Relaxed structures: P-6m2 WC(10-10) on Pm-3n Nb3Au(110)

9 cells of WC(10-10) on 2 of Nb3Au(110), with [1-219] along [1-11]; the film is strained by +3.4% and +0.0% in the plane and −0.9% along its normal. The learned potential PET-MAD placed the film on the substrate, for up to three pairs of terminations. DFT then relaxed up to 6 Å on each side of the interface, with the rest of the substrate held and the rest of the film rigid, and the same atoms of each slab alone.

The interface (16 Au, 45 C, 48 Nb and 45 W atoms), relaxed in r2SCAN+rVV10:
154
Lattice="5.2034 7.3587 0 -5.2034 7.3587 0 0 0 40.32" pbc="T T F"
Nb 0.01 2.635 7.378
Nb -2.594 8.391 7.379
Nb 2.609 8.391 7.379
Nb 0.01 9.994 7.378
Au -2.597 3.74 8.043
Au 2.607 3.74 8.043
Au 0.005 7.292 8.044
Au 0.005 14.651 8.044
Nb 0.004 4.543 8.954
Nb -2.599 6.494 8.952
Nb 2.604 6.494 8.952
Nb 0.004 11.902 8.954
Nb -1.295 1.84 9.892
Nb -3.898 9.198 9.895
Nb -1.295 9.198 9.892
Nb 1.306 9.198 9.895
Nb -2.597 4.645 10.743
Nb 2.606 4.645 10.743
Nb 0.001 6.391 10.748
Nb 0.001 13.75 10.748
Au 0.004 3.677 11.706
Au -2.601 7.359 11.705
Au 2.602 7.359 11.705
Au 0.004 11.035 11.706
Nb 0 0.92 12.614
Nb 0 8.278 12.614
Nb -2.602 10.118 12.614
Nb 2.602 10.118 12.614
Nb -3.903 5.519 13.534
Nb -1.301 5.519 13.534
Nb 1.301 5.519 13.534
Nb 3.902 5.519 13.534
Nb 0 2.76 14.454
Nb -2.602 8.278 14.454
Nb 2.602 8.278 14.454
Nb 0 10.118 14.454
Au 0 0 15.373
Au -2.602 3.679 15.373
Au 2.602 3.679 15.373
Au 0 7.359 15.373
Nb -0.008 4.624 16.257
Nb -2.594 6.414 16.256
Nb 2.605 6.423 16.349
Nb -0.005 11.974 16.35
Nb 1.297 1.841 17.166
Nb 3.862 9.109 17.219
Nb -1.266 9.286 17.219
Nb 1.298 9.2 17.276
Nb -2.625 4.524 18.061
Nb 0.013 6.514 18.061
Nb 2.661 4.511 18.184
Nb -0.068 13.887 18.184
Au -0.009 3.525 18.894
Au -2.603 7.514 18.894
Au 2.533 7.465 19.172
Au 0.057 10.931 19.172
Nb -0.158 8.297 20.324
Nb 2.747 10.1 20.324
Nb -0.041 0.987 20.399
Nb -2.574 10.052 20.4
Nb 1.17 5.344 20.522
Nb -1.307 5.519 20.454
Nb -3.785 5.695 20.522
Nb 3.896 5.518 20.736
C 1.294 1.841 22.018
C -0.399 4.334 22.171
C -2.217 6.705 22.171
C 4.214 7.507 22.208
C -1.627 10.891 22.208
C 0.157 8.407 22.332
C 2.43 9.991 22.332
C 1.975 5.911 22.368
C 0.612 12.488 22.368
W -0.736 2.24 22.962
W 1.583 3.883 23.011
W -2.47 4.682 23.015
W -0.146 6.358 23.015
W -4.199 7.157 23.011
W 2.175 7.964 23.018
W -1.881 8.8 22.962
W 0.412 10.435 23.018
W 3.895 5.52 23.238
C 0.418 3.062 24.667
C -1.308 5.52 24.675
C 1.007 7.16 24.702
C -3.034 7.978 24.667
C 3.32 8.789 24.682
C -0.733 9.61 24.682
C 1.58 11.238 24.702
C 2.71 4.674 24.772
C -0.124 13.724 24.772
W 0.139 1.032 25.514
W -1.595 3.474 25.508
W 0.709 5.11 25.521
W -3.326 5.93 25.521
W -1.021 7.566 25.508
W 1.293 9.199 25.512
W -2.755 10.008 25.514
W 3.018 6.765 25.552
W -0.431 11.634 25.552
C 1.294 1.84 27.193
C -0.441 4.293 27.193
C 1.872 5.928 27.193
C -2.175 6.746 27.193
C 4.184 7.563 27.193
C 0.137 8.381 27.193
C 2.45 10.016 27.193
C -1.597 10.834 27.193
C 0.715 12.469 27.193
W -0.731 2.251 28.016
W 1.582 3.886 28.016
W -2.465 4.704 28.016
W 3.895 5.521 28.016
W -0.152 6.339 28.016
W -4.199 7.157 28.016
W 2.16 7.974 28.016
W -1.887 8.792 28.016
W 0.426 10.427 28.016
C 0.423 3.068 29.682
C 2.735 4.703 29.682
C -1.312 5.521 29.682
C 1.001 7.156 29.682
C -3.046 7.973 29.682
C 3.313 8.791 29.682
C -0.734 9.609 29.682
C 1.579 11.244 29.682
C -0.156 13.697 29.682
W 0.136 1.025 30.525
W -1.599 3.478 30.525
W 0.714 5.114 30.525
W -3.333 5.931 30.525
W 3.026 6.749 30.525
W -1.021 7.566 30.525
W 1.292 9.202 30.525
W -2.755 10.019 30.525
W -0.443 11.655 30.525
C 1.29 1.843 32.231
C -0.445 4.296 32.231
C 1.868 5.931 32.231
C -2.179 6.749 32.231
C 4.18 7.567 32.231
C 0.133 8.384 32.231
C 2.446 10.02 32.231
C -1.601 10.837 32.231
C 0.711 12.473 32.231
W -0.732 2.253 32.915
W 1.581 3.888 32.915
W -2.466 4.706 32.915
W 3.893 5.524 32.915
W -0.154 6.341 32.915
W -4.201 7.159 32.915
W 2.159 7.977 32.915
W -1.888 8.794 32.915
W 0.424 10.429 32.915

The strained slab of P-6m2 WC(10-10) alone (45 C and 45 W atoms), relaxed in r2SCAN+rVV10:
90
Lattice="5.2034 7.3587 0 -5.2034 7.3587 0 0 0 24" pbc="T T F"
C 1.286 1.845 6.764
C -0.449 4.298 6.764
C 1.864 5.933 6.764
C -2.183 6.751 6.764
C 4.176 7.568 6.764
C 0.129 8.386 6.764
C 2.442 10.021 6.764
C -1.605 10.839 6.764
C 0.707 12.474 6.764
W -0.738 2.254 7.328
W 1.574 3.889 7.328
W -2.473 4.707 7.328
W 3.887 5.524 7.328
W -0.16 6.342 7.328
W -4.207 7.159 7.328
W 2.152 7.977 7.328
W -1.895 8.795 7.328
W 0.418 10.43 7.328
C 0.418 3.071 9.04
C 2.731 4.707 9.04
C -1.316 5.524 9.04
C 0.996 7.16 9.04
C -3.051 7.977 9.04
C 3.309 8.795 9.04
C -0.738 9.612 9.04
C 1.575 11.248 9.04
C -0.16 13.7 9.04
W 0.13 1.028 9.845
W -1.605 3.481 9.845
W 0.708 5.116 9.845
W -3.339 5.933 9.845
W 3.021 6.751 9.845
W -1.027 7.569 9.845
W 1.286 9.204 9.845
W -2.761 10.021 9.845
W -0.448 11.657 9.845
C 1.286 1.844 11.518
C -0.449 4.297 11.518
C 1.864 5.932 11.518
C -2.183 6.75 11.518
C 4.177 7.568 11.518
C 0.13 8.385 11.518
C 2.442 10.021 11.518
C -1.605 10.838 11.518
C 0.708 12.473 11.518
W -0.738 2.255 12.34
W 1.574 3.891 12.34
W -2.473 4.708 12.34
W 3.887 5.526 12.34
W -0.16 6.344 12.34
W -4.207 7.161 12.34
W 2.152 7.979 12.34
W -1.895 8.796 12.34
W 0.418 10.432 12.34
C 0.415 3.072 14.006
C 2.727 4.707 14.006
C -1.32 5.525 14.006
C 0.993 7.16 14.006
C -3.054 7.978 14.006
C 3.305 8.796 14.006
C -0.741 9.613 14.006
C 1.571 11.248 14.006
C -0.163 13.701 14.006
W 0.128 1.03 14.85
W -1.607 3.483 14.85
W 0.706 5.118 14.85
W -3.341 5.936 14.85
W 3.019 6.753 14.85
W -1.029 7.571 14.85
W 1.284 9.206 14.85
W -2.763 10.024 14.85
W -0.45 11.659 14.85
C 1.282 1.848 16.556
C -0.453 4.301 16.556
C 1.86 5.936 16.556
C -2.187 6.754 16.556
C 4.173 7.571 16.556
C 0.126 8.389 16.556
C 2.438 10.024 16.556
C -1.609 10.842 16.556
C 0.704 12.477 16.556
W -0.74 2.257 17.239
W 1.573 3.893 17.239
W -2.474 4.71 17.239
W 3.885 5.528 17.239
W -0.162 6.346 17.239
W -4.209 7.163 17.239
W 2.151 7.981 17.239
W -1.896 8.799 17.239
W 0.417 10.434 17.239

The interface (16 Au, 45 C, 48 Nb and 45 W atoms), relaxed in r2SCAN+rVV10:
154
Lattice="5.2034 7.3587 0 -5.2034 7.3587 0 0 0 40.32" pbc="T T F"
Au -0.003 7.283 7.128
Au -0.003 14.642 7.128
Nb -2.602 6.588 7.928
Nb 2.602 6.588 7.928
Nb 0.008 4.441 7.969
Nb 0.008 11.8 7.969
Nb -1.3 1.847 8.895
Nb 1.298 1.841 8.897
Nb -1.3 9.205 8.895
Nb 1.297 9.199 8.897
Nb -2.601 4.619 9.512
Nb 2.602 4.619 9.512
Nb -0.002 6.332 9.69
Nb -0.002 13.69 9.69
Au 0 3.682 10.687
Au -2.603 7.32 10.676
Au 2.601 7.32 10.676
Au 0 11.04 10.687
Nb -0.002 0.894 11.527
Nb -0.002 8.252 11.527
Nb -2.604 10.152 11.495
Nb 2.599 10.152 11.495
Nb -3.903 5.519 12.471
Nb -1.301 5.519 12.471
Nb 1.301 5.519 12.471
Nb 3.902 5.519 12.471
Nb 0 2.76 13.391
Nb -2.602 8.278 13.391
Nb 2.602 8.278 13.391
Nb 0 10.118 13.391
Au 0 0 14.311
Au -2.602 3.679 14.311
Au 2.602 3.679 14.311
Au 0 7.359 14.311
Nb 0 4.599 15.231
Nb -2.602 6.439 15.231
Nb 2.602 6.439 15.231
Nb 0 11.958 15.231
Nb -3.903 9.163 16.136
Nb -1.304 9.176 16.129
Nb 1.307 9.207 16.129
Nb 3.888 9.178 16.109
Nb -2.647 4.604 17.038
Nb 2.606 4.648 17.023
Nb -0.016 6.437 17.085
Nb 0.01 13.816 17.118
Au -0.045 3.784 17.949
Au 2.611 7.264 17.983
Au -0.031 11.141 18.043
Au -2.598 7.194 18.097
Nb -2.736 9.957 18.539
Nb 2.616 9.985 18.663
Nb -0.003 8.335 18.796
Nb -0.052 0.983 18.93
Nb 1.295 5.708 20.128
Nb 3.929 5.865 20.245
Nb -1.072 5.987 20.523
Nb -4.059 6.365 20.523
Nb -0.025 2.981 20.653
Nb 0.062 10.076 20.749
Nb 2.26 8.165 20.759
Nb -2.301 8.304 20.786
Au -2.721 3.93 20.882
Au -2.485 10.953 20.92
C 0.608 6.741 22.28
C -0.537 13.286 22.388
C -3.464 7.51 22.453
C -1.104 9.174 22.462
C -1.706 5.102 22.582
C 1.148 10.78 22.615
C 0.008 2.643 22.66
C 2.92 8.395 22.672
C 2.292 4.311 22.781
W 2.616 6.345 23.245
W -1.421 7.132 23.25
W -0.268 0.593 23.253
W 0.286 4.712 23.288
W -3.741 5.482 23.29
W 0.885 8.772 23.298
W -3.173 9.593 23.31
W -0.87 11.247 23.295
W -1.999 3.037 23.365
C 1.45 5.524 24.947
C 3.784 7.131 24.943
C -0.271 7.94 24.947
C 0.883 1.397 24.954
C -0.849 3.872 24.981
C -2.594 6.319 24.954
C 2.043 9.585 24.996
C -2.006 10.399 24.972
C 0.295 12.049 24.961
W -1.134 1.809 25.788
W 1.169 3.459 25.782
W -2.878 4.28 25.789
W 3.483 5.098 25.775
W -0.566 5.914 25.779
W -4.609 6.726 25.773
W 1.753 7.54 25.778
W -2.296 8.357 25.773
W 0.013 9.998 25.781
C 0.015 2.638 27.45
C 2.327 4.273 27.45
C -1.72 5.091 27.45
C 0.593 6.726 27.45
C -3.454 7.544 27.45
C 2.906 8.362 27.45
C -1.141 9.179 27.45
C 1.171 10.815 27.45
C -0.563 13.267 27.45
W -0.275 0.597 28.272
W -2.009 3.049 28.272
W 0.303 4.685 28.272
W -3.744 5.502 28.272
W 2.616 6.32 28.272
W -1.431 7.138 28.272
W 0.881 8.773 28.272
W -3.166 9.59 28.272
W -0.853 11.226 28.272
C 0.878 1.413 29.938
C -0.856 3.866 29.938
C 1.456 5.501 29.938
C -2.591 6.319 29.938
C 3.769 7.136 29.938
C -0.278 7.954 29.938
C 2.034 9.589 29.938
C -2.013 10.407 29.938
C 0.3 12.042 29.938
W -1.143 1.824 30.781
W 1.169 3.459 30.781
W -2.878 4.277 30.781
W 3.482 5.094 30.781
W -0.565 5.912 30.781
W -4.612 6.729 30.781
W 1.748 7.547 30.781
W -2.299 8.365 30.781
W 0.013 10 30.781
C 0.011 2.642 32.487
C 2.323 4.277 32.487
C -1.724 5.095 32.487
C 0.589 6.73 32.487
C -3.458 7.548 32.487
C 2.902 8.365 32.487
C -1.145 9.183 32.487
C 1.167 10.818 32.487
C -0.567 13.271 32.487
W -0.276 0.599 33.171
W -2.011 3.051 33.171
W 0.302 4.687 33.171
W -3.745 5.504 33.171
W 2.614 6.322 33.171
W -1.433 7.14 33.171
W 0.88 8.775 33.171
W -3.167 9.592 33.171
W -0.855 11.228 33.171
